Relaxed surfaces of ZnBe2S3 (Cc)

Miller indices refer to the conventional cell with roughly a = 10.7 Å, b = 6.2 Å, c = 11.7 Å, beta = 90.0°. A slab's termination, or an adsorbate's site, needn't be the most stable one. Unless it was free, the lattice is the bulk crystal's, which may come from another functional.

A (100) slab (16 Be, 24 S and 8 Zn atoms), relaxed in r2SCAN with the first 16 atoms held:
48
Lattice="6.1592 0 0 0 11.6528 0 0 0 23.1207" pbc="T T F"
S 2.211 2.138 10.647
S 3.948 7.965 10.647
Be 2.108 -0.001 10.663
Zn 0.014 2.917 10.702
Be 4.051 5.825 10.663
Zn 6.145 8.743 10.702
S 6.078 5.231 10.804
S 0.081 11.057 10.804
S 2.999 5.036 12.316
S 3.16 10.863 12.316
Be 3.081 2.916 12.405
Be 3.078 8.743 12.405
Be 5.124 0.004 12.495
Be 1.035 5.83 12.495
S 5.057 2.148 12.59
S 1.102 7.975 12.59
S 6.116 5.037 6.88
S 0.043 10.864 6.88
S 1.961 2.14 7.206
S 4.198 7.967 7.206
Be 0.205 3.124 7.46
Be 5.954 8.95 7.46
Be 1.693 0.153 7.557
Be 4.466 5.98 7.557
S 5.058 2.275 8.754
Be 3.066 2.894 8.829
Zn 1.006 5.805 8.786
S 1.102 8.102 8.754
Be 3.094 8.72 8.829
Zn 5.153 11.632 8.786
S 3.19 5.034 8.878
S 2.969 10.86 8.878
S 2.003 2.286 14.095
S 4.156 8.112 14.095
S 0.092 5.034 14.245
S 6.067 10.86 14.245
Be 0.009 2.883 14.278
Zn 4.055 5.821 14.274
Be 6.15 8.709 14.278
Zn 2.104 11.647 14.274
Be 4.888 0.206 15.609
Be 1.271 6.033 15.609
Zn 3.348 3.151 15.732
Zn 2.812 8.977 15.732
S 5.329 2.131 16.042
S 0.831 7.957 16.042
S 3.011 5.292 16.285
S 3.148 11.119 16.285

A (110) slab (16 Be, 24 S and 8 Zn atoms), relaxed in r2SCAN with the first 16 atoms held:
48
Lattice="6.17 0 0 -0.0056 11.6528 0 0 0 22.8662" pbc="T T F"
S 2.63 3.689 10.409
S 4.549 6.619 10.42
S 0.414 9.362 10.447
Zn 0.479 0.008 10.545
Be 4.588 2.912 10.532
Be 2.591 5.829 10.506
Be 4.583 8.739 10.535
S 4.471 0.792 10.559
Zn 1.581 2.911 12.34
S 5.515 3.536 12.307
Zn 5.629 5.834 12.31
S 1.702 6.423 12.333
S 3.757 9.506 12.339
Be 3.641 11.651 12.35
Zn 1.565 8.737 12.364
S 1.624 0.596 12.473
S 2.341 3.502 6.832
S 4.856 6.394 6.868
S 4.646 0.463 7.01
S 0.733 9.537 6.978
Zn 2.823 5.615 7.339
Zn 4.357 2.654 7.353
Zn 4.916 8.574 7.369
Be 0.305 11.436 7.472
S 1.611 0.803 8.68
Be 1.54 2.946 8.676
Be 5.654 5.839 8.729
Be 1.525 8.76 8.748
Be 3.591 11.636 8.765
S 5.72 3.68 8.884
S 1.472 6.621 8.868
S 3.498 9.509 8.908
S 4.696 0.79 14.025
Be 4.656 2.922 14.137
Be 0.502 0.034 14.227
Be 2.601 5.815 14.192
S 4.574 6.631 14.213
Be 4.596 8.764 14.198
S 2.679 3.68 14.253
S 0.418 9.519 14.275
Be 5.965 5.674 15.362
Be 1.287 2.779 15.455
Be 1.743 8.506 15.458
Zn 3.237 11.489 15.497
S 5.708 3.717 15.761
S 1.54 6.54 15.84
S 3.532 9.319 15.905
S 1.315 0.838 15.983
